Relaxed crystal structures

BiIrSe (Pca21), relaxed in r2SCAN+rVV10:
{"group": "Pca2_1", "cell": {"a": 6.327, "b": 6.309, "c": 6.329}, "sites": [["Ir", "4a", 0.9879, 0.2675, 0.004], ["Bi", "4a", 0.6274, 0.8719, 0.628], ["Se", "4a", 0.378, 0.623, 0.3777]]}

BiIrSe (Pmn21), relaxed in r2SCAN+rVV10:
{"group": "Pmn2_1", "cell": {"a": 4, "b": 5.202, "c": 6.32}, "sites": [["Ir", "2a", 0, 0.2264, 0], ["Bi", "2a", 0, 0.4726, 0.3686], ["Se", "2a", 0, 0.0426, 0.6321]]}

Bi2CoIrSe2 (P21), relaxed in r2SCAN+rVV10:
{"group": "P2_1", "cell": {"a": 6.213, "b": 6.22, "c": 6.22, "beta": 90.26}, "sites": [["Ir", "2a", 0.9858, 0.986, 0.7355], ["Co", "2a", 0.5169, 0.017, 0.2337], ["Bi", "2a", 0.6267, 0.6377, 0.3867], ["Bi", "2a", 0.861, 0.3737, 0.877], ["Se", "2a", 0.3839, 0.3726, 0.122], ["Se", "2a", 0.1307, 0.6185, 0.6321]]}

BiIrSe (R3), relaxed in r2SCAN+rVV10:
{"group": "R3", "cell": {"a": 8.938, "c": 10.952}, "sites": [["Ir", "3a", 0, 0, 0.9864], ["Ir", "9b", 0.1849, 0.8404, 0.3326], ["Bi", "3a", 0, 0, 0.3742], ["Bi", "9b", 0.7463, 0.9971, 0.1209], ["Se", "3a", 0, 0, 0.6234], ["Se", "9b", 0.2457, 0.9971, 0.871]]}
